Relaxed point defects in Sr2HfO4 (P42/ncm)

Each is one defect in a periodic cell, named by the atoms that it adds and removes. Nearby atoms may have rearranged, and its site needn't be the most stable one. Unless it was free, the lattice is the bulk crystal's, which may come from another functional.

Pb in place of one Hf atom (Hf15O64PbSr32), loosely relaxed in r2SCAN:
112
Lattice="11.6418 0 0 0 11.6418 0 0 0 12.5753" pbc="T T T"
Hf 8.729 5.821 -0.001
O 4.366 4.364 0.317
O 10.187 4.366 0.317
O 4.366 10.184 0.314
O 10.194 10.192 0.303
Sr 0.09 0.084 1.847
Sr 5.9 0.079 1.86
Sr 2.83 2.828 1.866
Sr 8.642 2.832 1.859
Sr 0.085 5.899 1.859
Sr 5.905 5.904 1.86
Sr 2.83 8.641 1.86
Sr 8.655 8.656 1.865
O 2.673 0.243 2.047
O 8.476 0.246 2.044
O 0.243 2.668 2.048
O 6.067 2.655 2.038
O 2.662 6.068 2.039
O 8.484 6.08 2.042
O 0.244 8.472 2.043
O 6.077 8.482 2.043
O 3.21 3.206 4.22
O 8.948 3.19 4.231
O 5.585 5.581 4.236
O 11.384 5.593 4.236
O 3.184 8.95 4.235
O 11.348 11.334 4.182
O 5.588 11.384 4.235
O 8.971 8.963 4.259
Sr 5.759 2.997 4.41
Sr 11.541 3.016 4.419
Sr 3.001 5.755 4.41
Sr 8.802 5.755 4.418
Sr 5.757 8.802 4.419
Sr 11.552 8.776 4.419
Sr 3.015 11.537 4.416
Sr 8.781 11.543 4.418
O 1.505 1.492 5.852
O 7.271 1.456 5.972
O 1.462 7.264 5.974
O 7.273 7.267 5.973
O 4.373 1.457 6.278
O 10.147 1.497 6.268
Hf 2.925 2.924 6.255
Hf 8.713 2.929 6.282
O 1.452 4.364 6.269
O 7.266 4.368 6.288
Hf 0.001 5.819 6.288
Hf 5.821 5.819 6.286
O 4.376 7.269 6.283
O 10.187 7.272 6.299
Hf 2.93 8.709 6.287
Hf 8.716 8.714 6.315
O 1.495 10.14 6.298
O 7.271 10.182 6.294
Pb 0.001 11.641 6.284
Hf 5.821 11.639 6.284
O 4.367 4.372 6.601
O 10.181 4.373 6.595
O 4.371 10.182 6.599
O 10.141 10.142 6.714
Sr 5.888 2.837 8.15
Sr 0.088 2.861 8.15
Sr 2.854 0.093 8.151
Sr 8.631 0.1 8.153
Sr 2.835 5.887 8.153
Sr 8.641 5.882 8.16
Sr 0.106 8.621 8.152
Sr 5.885 8.638 8.161
O 6.056 0.254 8.333
O 2.668 2.671 8.311
O 8.461 2.686 8.335
O 0.256 6.046 8.337
O 6.057 6.056 8.336
O 2.697 8.452 8.339
O 0.289 0.3 8.388
O 8.435 8.433 8.351
O 5.563 3.156 10.526
O 11.395 3.167 10.528
O 3.161 5.557 10.528
O 8.985 5.569 10.531
O 5.57 8.983 10.531
O 11.396 8.973 10.523
O 3.168 11.392 10.526
O 8.975 11.396 10.524
Sr 2.983 2.981 10.705
Sr 8.81 2.995 10.71
Sr 5.739 5.736 10.711
Sr 11.563 5.742 10.71
Sr 2.995 8.804 10.71
Sr 8.807 8.809 10.705
Sr 5.746 11.558 10.71
Sr 11.557 11.555 10.724
O 1.448 1.447 12.266
O 7.275 1.454 12.255
O 1.455 7.273 12.254
O 7.276 7.274 12.253
O 4.364 1.454 12.57
O 10.186 1.454 12.573
Hf 0 2.911 12.574
Hf 5.819 2.91 12.57
O 1.456 4.363 12.573
O 7.275 4.364 12.573
Hf 2.911 5.818 12.57
O 4.366 7.274 12.572
O 10.186 7.276 12.571
Hf 0.002 8.726 12.573
Hf 5.824 8.728 12.574
O 1.455 10.185 12.573
O 7.278 10.184 12.574
Hf 2.912 11.64 12.573
Hf 8.728 11.641 12.573

Pb in place of one Hf atom (Hf15O64PbSr32, charge +2), loosely relaxed in r2SCAN:
112
Lattice="11.6418 0 0 0 11.6418 0 0 0 12.5753" pbc="T T T"
Hf 2.914 0.005 0.001
O 4.36 1.466 0.023
O 1.466 4.362 0.003
Hf 2.916 5.835 0.013
Hf 8.724 5.818 0.011
O 10.176 7.281 0.029
Hf 5.814 8.733 0.006
O 4.37 4.376 0.339
O 10.19 4.366 0.296
O 4.36 10.19 0.324
O 10.211 10.212 0.257
Sr 0.073 0.099 1.794
Sr 5.914 0.084 1.801
Sr 2.829 2.83 1.818
Sr 0.075 5.913 1.819
Sr 5.903 5.91 1.837
Sr 8.662 8.655 1.834
Sr 8.682 2.806 1.861
Sr 2.78 8.71 1.907
O 2.649 0.249 2.042
O 8.469 0.226 1.99
O 0.253 2.671 2.031
O 6.118 2.652 2.037
O 0.217 8.491 2.037
O 8.491 6.037 2.067
O 2.652 6.125 2.059
O 6.058 8.52 2.063
O 11.222 11.344 4.124
O 3.144 3.129 4.206
O 5.552 5.537 4.194
O 11.407 5.648 4.217
O 5.692 11.414 4.212
O 9.109 2.901 4.302
O 8.858 8.986 4.262
Sr 8.644 11.555 4.328
Sr 3.067 0.031 4.382
Sr 5.738 2.98 4.389
Sr 11.617 3.096 4.356
Sr 2.981 5.698 4.4
Sr 8.819 5.755 4.431
Sr 5.915 8.827 4.433
Sr 11.591 8.751 4.378
O 2.59 9.249 4.372
O 1.44 1.454 5.847
O 7.29 7.249 5.973
Pb 11.5 0.098 6.133
O 7.357 1.393 6.054
O 1.429 7.322 6.074
O 4.373 7.334 6.069
O 4.393 1.49 6.221
O 7.258 4.345 6.159
O 1.448 4.372 6.204
Hf 5.817 5.815 6.213
Hf 5.839 0.013 6.262
Hf 2.913 2.929 6.254
Hf 8.726 2.933 6.335
Hf 0.002 5.853 6.26
O 10.208 7.313 6.307
Hf 2.954 8.71 6.329
Hf 8.723 8.727 6.323
O 7.238 10.163 6.354
O 4.322 4.391 6.547
O 10.149 4.422 6.53
O 4.36 10.203 6.495
O 10.139 10.216 6.711
O 1.433 10.315 6.825
O 10.244 1.551 6.914
O 0.896 10.932 8.138
Sr 3.199 0.145 8.199
Sr 8.505 0.095 8.172
Sr 5.851 2.912 8.163
Sr 0.112 3.187 8.166
Sr 2.879 5.871 8.171
Sr 8.599 5.855 8.161
Sr 0.054 8.532 8.191
Sr 5.873 8.628 8.164
O 5.915 0.257 8.338
O 2.634 2.654 8.294
O 0.257 5.885 8.337
O 5.963 6.034 8.273
O 2.819 8.395 8.336
O 8.436 8.432 8.342
O 8.321 2.888 8.362
O 5.519 3.178 10.531
O 11.4 3.159 10.512
O 3.152 5.569 10.538
O 8.981 5.626 10.531
O 11.375 8.928 10.52
O 5.579 8.974 10.527
O 3.197 11.409 10.544
O 9.057 11.407 10.475
Sr 2.979 3.002 10.726
Sr 8.805 3.023 10.724
Sr 5.726 5.758 10.718
Sr 3 8.811 10.722
Sr 8.792 8.773 10.716
Sr 11.599 11.474 10.729
Sr 11.557 5.762 10.757
Sr 5.74 11.56 10.757
O 1.435 1.433 12.236
O 7.275 1.454 12.212
O 1.449 7.278 12.266
O 7.272 7.278 12.304
Hf 8.737 0.005 12.524
O 7.28 4.365 12.545
O 1.446 10.191 12.546
O 7.283 10.189 12.522
O 10.194 1.455 12.565
Hf 0.001 2.911 12.557
Hf 5.824 2.921 12.568
O 4.366 7.284 12.567
Hf 11.636 8.722 12.569

Pb in place of one Hf atom (Hf15O64PbSr32, charge -2), loosely relaxed in r2SCAN:
112
Lattice="11.6418 0 0 0 11.6418 0 0 0 12.5753" pbc="T T T"
Hf 0.001 2.923 0.005
O 1.448 4.379 0.04
Hf 2.911 5.816 0.005
Hf 5.822 8.737 0.014
O 1.45 10.189 0.033
O 7.264 10.196 0.02
Hf 2.921 11.637 0.005
O 4.363 4.358 0.339
O 10.166 4.359 0.343
O 10.172 10.17 0.309
O 4.353 10.169 0.354
Sr 0.093 0.091 1.802
Sr 5.918 5.917 1.84
Sr 5.882 0.089 1.876
Sr 2.834 2.826 1.888
Sr 8.63 2.835 1.851
Sr 0.071 5.888 1.857
Sr 2.803 8.661 1.885
Sr 8.662 8.656 1.881
O 8.426 0.278 2.009
O 6.094 2.642 2
O 0.228 2.699 2.05
O 2.662 6.116 2.032
O 8.48 6.11 2.018
O 0.243 8.389 2.01
O 2.713 0.264 2.055
O 6.081 8.476 2.051
O 11.139 11.031 3.882
O 3.409 3.344 4.133
O 8.812 3.282 4.197
O 5.732 5.642 4.201
O 11.35 5.681 4.224
O 5.618 11.388 4.235
O 8.893 8.799 4.311
O 3.096 8.96 4.267
Sr 5.847 3.087 4.363
Sr 11.431 3.075 4.402
Sr 3.018 5.797 4.394
Sr 8.726 5.863 4.428
Sr 11.473 8.715 4.382
Sr 3.004 11.526 4.445
Sr 8.799 11.469 4.383
Sr 5.767 8.811 4.451
O 1.538 1.742 5.446
O 1.346 7.375 6.035
O 9.799 1.339 6.122
O 7.039 1.665 6.052
Hf 2.95 2.938 6.127
O 7.107 7.4 6.078
O 1.586 4.506 6.156
O 4.257 7.085 6.196
Pb 0.043 11.641 6.218
Hf 5.819 0.008 6.301
O 4.2 1.291 6.279
Hf 8.687 2.942 6.265
O 7.41 4.55 6.308
Hf 0.004 5.819 6.285
Hf 5.828 5.817 6.28
Hf 2.965 8.679 6.342
O 7.418 10.34 6.311
O 10.054 7.127 6.389
Hf 8.696 8.708 6.42
O 4.539 4.244 6.512
O 10.315 4.231 6.526
O 4.568 10.001 6.52
O 1.745 10.124 6.798
O 10.162 9.938 6.932
Sr 8.712 0.114 8.112
Sr 5.886 2.838 8.132
Sr 2.916 5.753 8.136
Sr 0.19 8.597 8.139
Sr 2.794 0.194 8.208
O 2.684 2.814 8.238
Sr 0.127 2.916 8.194
Sr 8.623 5.842 8.171
Sr 5.801 8.557 8.202
O 6.036 0.268 8.345
O 8.483 2.778 8.34
O 0.282 5.947 8.336
O 5.963 5.984 8.36
O 2.992 8.222 8.4
O 8.303 8.341 8.423
O 0.362 0.586 8.627
O 5.527 3.165 10.522
O 8.998 5.556 10.536
O 11.422 8.944 10.518
O 8.941 11.371 10.523
O 11.406 3.256 10.563
O 3.151 5.507 10.554
O 5.577 9.007 10.565
O 3.195 11.369 10.555
Sr 2.969 2.99 10.686
Sr 8.837 3 10.704
Sr 5.718 5.723 10.725
Sr 11.578 5.766 10.703
Sr 3.027 8.79 10.708
Sr 8.807 8.812 10.694
Sr 5.762 11.552 10.69
Sr 11.538 11.55 10.761
O 7.284 1.471 12.203
O 1.475 7.281 12.226
O 7.281 7.286 12.246
O 1.47 1.471 12.261
O 7.265 4.376 12.55
O 10.195 7.264 12.548
Hf 8.72 0.002 12.564
O 4.377 1.444 12.562
O 10.189 1.456 12.55
Hf 5.816 2.906 12.554
Hf 8.733 5.825 12.565
O 4.379 7.263 12.555
Hf 0.002 8.722 12.566

Pb in place of one Hf atom (Hf15O64PbSr32, charge -1, atomic moments summing to 1 μB), loosely relaxed in r2SCAN:
112
Lattice="11.6418 0 0 0 11.6418 0 0 0 12.5753" pbc="T T T"
Hf 0 2.918 0.001
O 1.452 4.37 0.023
Hf 2.911 5.815 0.005
O 4.377 7.265 -0.001
Hf 5.826 8.732 0.005
O 1.454 10.185 0.019
Hf 2.92 11.636 0.005
O 4.363 4.359 0.334
O 10.175 4.359 0.327
O 4.361 10.174 0.341
O 10.184 10.181 0.309
Sr 0.093 0.091 1.819
Sr 5.913 5.914 1.848
Sr 5.893 0.086 1.865
Sr 2.828 2.825 1.869
Sr 8.638 2.83 1.853
Sr 0.072 5.896 1.857
Sr 2.815 8.644 1.865
Sr 8.661 8.65 1.871
O 8.461 0.253 2.026
O 6.088 2.649 2.022
O 0.231 2.68 2.049
O 2.651 6.089 2.038
O 8.484 6.096 2.026
O 0.231 8.436 2.031
O 6.095 8.48 2.043
O 2.684 0.255 2.051
O 11.295 11.201 4.042
O 8.876 3.246 4.212
O 3.282 3.251 4.181
O 5.643 5.606 4.215
O 11.38 5.625 4.232
O 3.179 8.916 4.232
O 5.611 11.384 4.231
O 8.946 8.89 4.287
Sr 5.777 3.042 4.383
Sr 11.469 3.046 4.413
Sr 3.008 5.777 4.399
Sr 8.767 5.815 4.421
Sr 5.758 8.822 4.423
Sr 11.503 8.767 4.404
Sr 2.978 11.535 4.443
Sr 8.793 11.516 4.405
O 1.436 1.685 5.74
O 7.1 1.613 6.011
O 1.345 7.385 6.004
O 7.138 7.375 6.015
O 9.883 1.363 6.183
Hf 2.936 2.932 6.203
O 1.584 4.503 6.226
Hf 5.82 -0.001 6.285
O 4.237 1.324 6.264
Hf 8.691 2.944 6.274
O 7.383 4.519 6.301
Hf 0 5.819 6.288
Hf 5.82 5.819 6.279
O 4.259 7.121 6.257
O 10.053 7.13 6.345
Hf 2.952 8.695 6.292
O 7.402 10.314 6.3
Pb 11.64 11.638 6.286
Hf 8.702 8.704 6.373
O 1.739 10.256 6.411
O 4.5 4.261 6.545
O 10.301 4.248 6.568
O 4.534 10.033 6.556
O 10.201 9.948 6.848
Sr 8.651 0.102 8.13
Sr 5.884 2.827 8.147
Sr 2.884 5.821 8.149
Sr 2.847 0.119 8.161
Sr 0.145 2.868 8.163
Sr 8.63 5.852 8.17
Sr 0.193 8.602 8.159
Sr 5.85 8.594 8.184
O 6.028 0.263 8.337
O 2.703 2.749 8.287
O 8.458 2.738 8.339
O 0.269 6.021 8.338
O 5.988 6.025 8.349
O 2.79 8.383 8.359
O 8.34 8.375 8.388
O 0.349 0.435 8.53
O 5.546 3.158 10.529
O 11.411 3.201 10.539
O 3.159 5.544 10.543
O 8.993 5.552 10.532
O 5.556 8.988 10.548
O 11.413 8.96 10.521
O 3.184 11.386 10.543
O 8.964 11.383 10.52
Sr 2.983 2.99 10.7
Sr 8.825 2.998 10.706
Sr 5.729 5.721 10.721
Sr 11.572 5.745 10.71
Sr 3.007 8.808 10.718
Sr 8.813 8.812 10.695
Sr 5.753 11.551 10.703
Sr 11.553 11.546 10.753
O 7.283 1.465 12.227
O 1.468 7.279 12.242
O 7.281 7.28 12.236
O 1.461 1.459 12.263
O 10.192 7.27 12.546
Hf 8.722 0.001 12.564
O 4.374 1.446 12.571
O 10.191 1.452 12.552
Hf 5.819 2.908 12.566
O 7.267 4.375 12.569
Hf 8.733 5.824 12.565
Hf 0.002 8.721 12.57
O 7.271 10.191 12.573

Pb in place of one Hf atom (Hf15O64PbSr32, charge +1, atomic moments summing to 0.9 μB), loosely relaxed in r2SCAN:
112
Lattice="11.6418 0 0 0 11.6418 0 0 0 12.5753" pbc="T T T"
O 1.459 4.364 0.007
Hf 8.715 5.821 0.017
Hf 5.798 8.743 0.003
O 4.355 1.479 0.058
O 10.169 7.267 0.082
O 4.367 4.384 0.335
O 10.182 4.364 0.284
O 4.344 10.183 0.342
O 10.207 10.211 0.28
Sr 0.066 0.097 1.807
Sr 5.928 0.098 1.798
Sr 2.826 2.842 1.816
Sr 8.677 2.822 1.848
Sr 0.081 5.902 1.815
Sr 5.89 5.912 1.826
Sr 8.642 8.651 1.84
Sr 2.769 8.724 1.916
O 2.632 0.245 2.031
O 8.47 0.248 1.993
O 0.242 2.68 2.024
O 6.131 2.657 2.023
O 2.665 6.153 2.037
O 0.237 8.485 2.031
O 8.464 6.032 2.067
O 6.034 8.503 2.058
O 11.141 11.307 4.092
O 3.226 3.214 4.166
O 5.593 5.526 4.171
O 11.425 5.68 4.204
O 5.726 11.42 4.206
O 9.041 3.009 4.27
O 8.781 8.991 4.275
Sr 8.665 11.552 4.341
Sr 3.111 0.028 4.364
Sr 5.777 2.999 4.373
Sr 11.575 3.076 4.372
Sr 2.997 5.72 4.38
Sr 8.796 5.752 4.433
Sr 5.957 8.833 4.43
Sr 11.575 8.757 4.37
O 2.513 9.283 4.405
O 1.549 1.52 5.693
O 4.385 7.37 5.942
O 7.365 1.401 6.045
O 7.272 7.241 5.983
Pb 11.595 0.032 6.147
O 1.42 7.346 6.145
O 4.439 1.544 6.207
Hf 2.922 2.947 6.203
O 1.437 4.383 6.174
O 7.23 4.354 6.182
Hf 5.801 5.831 6.193
Hf 11.639 5.86 6.246
Hf 5.843 0.027 6.265
Hf 8.727 2.939 6.316
O 10.185 7.304 6.261
Hf 2.961 8.716 6.358
Hf 8.7 8.72 6.355
O 7.213 10.158 6.403
O 4.303 4.442 6.534
O 10.137 4.447 6.503
O 4.329 10.26 6.458
O 10.226 1.6 6.787
O 10.074 10.149 6.849
O 1.518 10.209 7.194
Sr 8.532 0.125 8.142
Sr 5.856 2.944 8.137
Sr 0.087 3.186 8.135
Sr 3.212 0.202 8.204
Sr 2.878 5.828 8.169
Sr 8.567 5.818 8.153
Sr 11.55 8.493 8.204
Sr 5.823 8.604 8.17
O 5.913 0.298 8.33
O 2.618 2.678 8.261
O 0.225 5.869 8.333
O 5.929 6.02 8.267
O 3.158 8.261 8.332
O 8.331 2.924 8.361
O 8.42 8.333 8.359
O 1.16 10.585 8.6
O 5.516 3.17 10.522
O 11.392 3.166 10.5
O 3.143 5.521 10.531
O 8.963 5.636 10.537
O 11.27 8.837 10.548
O 5.616 9.017 10.533
O 9.029 11.401 10.476
O 3.296 11.473 10.56
Sr 2.974 2.989 10.709
Sr 8.798 3.03 10.723
Sr 5.711 5.755 10.708
Sr 11.532 5.766 10.749
Sr 8.736 8.754 10.714
Sr 3.001 8.866 10.656
Sr 11.586 11.425 10.699
Sr 5.78 11.584 10.738
O 1.433 1.436 12.211
O 7.275 1.459 12.212
O 1.446 7.28 12.235
O 7.26 7.28 12.306
Hf 8.74 0.004 12.533
Hf 11.64 2.907 12.543
O 7.271 4.367 12.536
O 4.363 7.285 12.507
O 1.439 10.191 12.483
Hf 2.918 0.011 12.566
O 10.187 1.459 12.557
Hf 5.815 2.925 12.565
Hf 2.908 5.843 12.562
Hf 11.624 8.711 12.568
O 7.279 10.193 12.563

Tl in place of one Sr atom (Hf16O64Sr31Tl, charge +1), loosely relaxed in r2SCAN:
112
Lattice="11.6418 0 0 0 11.6418 0 0 0 12.5753" pbc="T T T"
Hf 8.752 0.044 0.025
Hf 5.82 2.906 0.014
Hf 2.908 5.819 0.014
Hf 8.74 5.837 0.018
Hf 5.839 8.738 0.017
Hf 0.046 8.751 0.025
O 4.276 1.51 0.124
O 1.512 4.274 0.125
O 10.072 7.446 0.062
O 7.448 10.07 0.063
O 4.42 4.418 0.293
O 10.291 4.463 0.331
O 4.465 10.289 0.331
O 10.54 10.538 0.523
Sr 2.833 2.83 1.835
Sr 5.961 0.104 1.858
Sr 8.681 2.864 1.859
Sr 5.894 5.894 1.871
Sr 0.104 5.961 1.858
Sr 8.636 8.634 1.89
Sr 2.867 8.678 1.86
Tl 0.135 0.133 1.986
O 2.39 0.131 2.032
O 8.463 0.299 2.049
O 0.134 2.388 2.032
O 0.301 8.462 2.049
O 6.087 2.694 2.054
O 8.465 6.038 2.059
O 2.694 6.085 2.053
O 6.04 8.464 2.059
O 11.416 11.414 4.127
O 3.137 3.137 4.22
O 8.975 3.161 4.242
O 11.409 5.523 4.216
O 3.161 8.976 4.242
O 9 9.001 4.217
O 5.527 11.405 4.217
O 5.572 5.568 4.253
Sr 5.743 2.993 4.429
Sr 11.54 2.959 4.44
Sr 2.997 5.744 4.429
Sr 8.809 5.721 4.433
Sr 5.721 8.804 4.433
Sr 11.582 8.813 4.405
Sr 2.963 11.54 4.44
Sr 8.816 11.582 4.406
O 1.447 1.445 5.962
O 7.271 1.449 5.957
O 1.452 7.269 5.957
O 7.275 7.273 5.965
O 10.194 1.444 6.242
O 10.185 7.27 6.245
Hf 8.731 8.729 6.244
O 1.446 10.193 6.241
O 7.272 10.182 6.246
Hf 0.006 0.005 6.322
O 4.358 1.447 6.294
Hf 2.909 2.907 6.281
Hf 8.726 2.901 6.288
O 1.45 4.356 6.294
O 7.274 4.357 6.308
Hf 5.819 5.818 6.299
Hf 11.638 5.816 6.264
O 4.36 7.273 6.308
Hf 2.903 8.724 6.288
Hf 5.818 11.636 6.265
O 10.198 10.196 6.538
O 4.36 4.358 6.6
O 10.184 4.357 6.595
O 4.359 10.182 6.596
Sr 2.859 0.079 8.13
Sr 5.892 2.809 8.138
Sr 0.079 2.857 8.13
Sr 2.813 5.892 8.138
Sr 8.666 5.916 8.131
Sr 5.918 8.661 8.132
Sr 8.647 0.038 8.157
Sr 0.038 8.644 8.158
O 0.233 0.231 8.317
O 6.083 0.225 8.319
O 2.648 2.648 8.328
O 8.496 2.614 8.332
O 0.227 6.081 8.318
O 6.081 6.077 8.348
O 2.614 8.494 8.332
O 8.507 8.505 8.297
O 5.566 3.111 10.534
O 11.444 3.223 10.51
O 3.112 5.563 10.534
O 9.007 5.634 10.536
O 5.636 9.005 10.536
O 3.225 11.441 10.51
O 11.304 8.995 10.57
O 8.997 11.303 10.57
Sr 2.982 2.98 10.705
Sr 8.769 3.031 10.699
Sr 5.728 5.728 10.724
Sr 11.56 5.768 10.697
Sr 8.745 8.745 10.686
Sr 3.033 8.767 10.698
Sr 11.538 11.536 10.727
Sr 5.77 11.558 10.697
O 1.398 1.396 12.195
O 7.195 1.36 12.275
O 1.361 7.194 12.274
O 7.199 7.197 12.289
O 10.022 1.637 12.428
O 1.64 10.02 12.428
Hf 11.622 2.893 12.508
O 7.351 4.297 12.543
O 4.299 7.35 12.541
Hf 2.895 11.621 12.508

Tl in place of one Sr atom (Hf16O64Sr31Tl, charge -1), loosely relaxed in r2SCAN:
112
Lattice="11.6418 0 0 0 11.6418 0 0 0 12.5753" pbc="T T T"
Hf 0.003 2.897 -0.001
O 7.267 4.374 0.021
Hf 8.735 5.817 0.007
O 4.378 7.263 0.022
Hf 5.821 8.732 0.006
Hf 11.641 8.722 0.028
Hf 2.899 11.64 -0.001
Hf 8.725 11.637 0.029
O 10.089 10.086 0.238
O 4.351 4.348 0.289
O 10.167 4.356 0.277
O 4.359 10.163 0.277
Sr 5.81 0.081 1.863
Sr 8.626 2.823 1.85
Sr 2.858 2.861 1.852
Sr 0.091 5.801 1.864
Sr 5.892 5.884 1.853
Sr 2.822 8.628 1.85
Sr 8.638 8.641 1.875
Tl 0.082 0.075 2.029
O 2.992 0.314 2.034
O 8.401 0.254 2.045
O 6.021 2.671 2.033
O 0.312 2.984 2.035
O 2.679 6.023 2.034
O 0.253 8.396 2.045
O 8.487 6.06 2.061
O 6.057 8.479 2.06
O 3.147 3.14 4.24
O 9.007 3.111 4.24
O 5.554 5.554 4.224
O 3.121 9.002 4.239
O 11.383 5.564 4.256
O 9.002 8.996 4.265
O 5.568 11.384 4.257
Sr 5.728 2.977 4.419
Sr 11.577 2.974 4.416
Sr 2.978 5.719 4.418
Sr 8.825 5.726 4.429
Sr 5.734 8.825 4.428
Sr 11.575 8.816 4.406
O 11.338 11.347 4.409
Sr 2.98 11.571 4.416
Sr 8.814 11.569 4.406
O 7.279 7.274 5.946
O 1.453 1.447 6.005
O 7.274 1.452 5.974
O 1.459 7.267 5.972
O 7.276 4.364 6.249
O 4.369 7.277 6.244
O 4.363 1.451 6.275
Hf 2.907 2.904 6.286
Hf 8.732 2.904 6.295
O 1.452 4.356 6.277
Hf -0.001 5.817 6.292
Hf 5.824 5.821 6.262
O 10.19 7.275 6.309
Hf 2.906 8.73 6.293
Hf 8.737 8.733 6.316
O 7.276 10.183 6.312
Hf 5.821 11.638 6.294
O 10.18 1.455 6.377
O 1.452 10.174 6.371
Hf 11.633 11.631 6.389
O 4.365 4.366 6.581
O 10.179 4.366 6.608
O 4.366 10.179 6.607
O 10.176 10.175 6.728
Sr 5.891 2.847 8.149
Sr 8.631 5.888 8.15
Sr 5.887 8.626 8.15
Sr 2.846 0.089 8.17
Sr 8.624 0.099 8.175
Sr 0.09 2.84 8.171
Sr 2.852 5.892 8.15
Sr 0.098 8.619 8.173
O 6.048 0.262 8.34
O 2.689 2.687 8.335
O 8.444 2.694 8.337
O 0.268 6.044 8.339
O 6.054 6.051 8.31
O 2.694 8.446 8.335
O 8.44 8.44 8.346
O 0.286 0.28 8.423
O 5.61 3.214 10.507
O 11.378 3.167 10.522
O 3.217 5.606 10.508
O 8.933 5.586 10.526
O 5.589 8.93 10.525
O 11.404 8.951 10.532
O 3.171 11.374 10.522
O 8.956 11.4 10.533
Sr 3.013 3.008 10.714
Sr 8.804 2.994 10.722
Sr 11.544 5.738 10.722
Sr 5.766 5.764 10.703
Sr 2.996 8.8 10.722
Sr 8.819 8.815 10.724
Sr 5.74 11.54 10.723
Sr 11.544 11.538 10.77
O 1.494 1.49 12.243
O 7.271 1.463 12.248
O 1.466 7.269 12.249
O 7.297 7.293 12.292
O 4.391 1.444 12.454
O 10.128 1.51 12.539
Hf 5.821 2.906 12.545
O 1.448 4.388 12.452
Hf 2.908 5.818 12.546
O 1.513 10.124 12.536
O 10.218 7.229 12.568
O 7.232 10.214 12.566

Tl in place of one Sr atom (Hf16O64Sr31Tl, atomic moments summing to 0.9 μB), loosely relaxed in r2SCAN:
112
Lattice="11.6418 0 0 0 11.6418 0 0 0 12.5753" pbc="T T T"
Hf 8.734 0.005 0.018
O 4.295 1.512 0.006
O 1.515 4.292 0.007
Hf 8.734 5.818 0.002
O 10.119 7.34 0.015
Hf 0.008 8.731 0.018
Hf 5.821 8.731 0.003
O 7.344 10.115 0.017
O 4.42 4.417 0.285
O 10.253 4.424 0.301
O 4.427 10.25 0.302
O 10.254 10.252 0.306
Sr 2.855 2.853 1.84
Sr 5.887 0.1 1.855
Sr 8.657 2.841 1.85
Sr 0.104 5.883 1.854
Sr 5.902 5.896 1.86
Sr 8.65 8.648 1.859
Sr 2.844 8.654 1.851
Tl 0.188 0.182 2.046
O 2.66 0.24 2.032
O 8.414 0.27 2.037
O 0.241 2.655 2.032
O 6.048 2.683 2.039
O 2.687 6.046 2.039
O 8.476 6.042 2.048
O 0.272 8.41 2.036
O 6.044 8.469 2.049
O 3.145 3.141 4.233
O 8.994 3.132 4.235
O 11.398 5.539 4.23
O 5.563 5.561 4.232
O 3.134 8.989 4.236
O 9.007 9.002 4.227
O 5.541 11.395 4.23
O 11.407 11.402 4.273
Sr 5.735 2.988 4.415
Sr 11.562 2.972 4.431
Sr 2.989 5.73 4.416
Sr 8.816 5.719 4.416
Sr 5.722 8.815 4.415
Sr 11.581 8.823 4.392
Sr 2.975 11.558 4.431
Sr 8.827 11.577 4.392
O 7.278 7.275 5.945
O 7.274 1.448 5.953
O 1.453 1.45 5.989
O 1.451 7.272 5.955
O 4.363 1.451 6.284
O 10.192 1.451 6.3
Hf 2.911 2.909 6.283
Hf 8.729 2.902 6.284
O 1.454 4.36 6.284
O 7.278 4.362 6.269
Hf 5.822 5.819 6.272
Hf 11.64 5.817 6.27
O 4.365 7.274 6.267
O 10.185 7.271 6.259
Hf 2.905 8.726 6.285
Hf 8.734 8.731 6.265
O 1.455 10.19 6.304
O 7.275 10.182 6.258
Hf 5.821 11.636 6.269
Hf 0.004 0 6.353
O 4.366 4.363 6.592
O 10.183 4.359 6.596
O 4.364 10.179 6.597
O 10.192 10.187 6.61
Sr 5.894 2.823 8.142
Sr 2.826 5.89 8.141
Sr 8.649 5.905 8.138
Sr 5.909 8.646 8.138
Sr 2.858 0.085 8.152
Sr 8.628 0.068 8.151
Sr 0.089 2.856 8.152
Sr 0.072 8.624 8.152
O 6.062 0.238 8.319
O 2.672 2.668 8.33
O 8.465 2.651 8.323
O 0.24 6.06 8.32
O 6.072 6.069 8.318
O 2.656 8.46 8.324
O 8.484 8.48 8.312
O 0.254 0.255 8.356
O 5.586 3.158 10.516
O 11.397 3.206 10.509
O 3.162 5.583 10.515
O 8.964 5.601 10.522
O 11.369 8.946 10.528
O 5.605 8.96 10.522
O 3.209 11.394 10.509
O 8.946 11.366 10.528
Sr 2.999 2.997 10.703
Sr 8.78 2.997 10.7
Sr 5.74 5.736 10.7
Sr 11.538 5.759 10.703
Sr 3 8.777 10.7
Sr 8.79 8.787 10.709
Sr 5.762 11.534 10.703
Sr 11.517 11.514 10.733
O 1.417 1.414 12.179
O 7.201 1.387 12.258
O 1.39 7.199 12.257
O 7.215 7.212 12.284
O 10.07 1.567 12.482
Hf 11.635 2.892 12.522
O 1.57 10.066 12.483
Hf 2.895 11.631 12.523
Hf 5.82 2.904 12.563
O 7.34 4.296 12.561
Hf 2.906 5.817 12.562
O 4.299 7.337 12.56
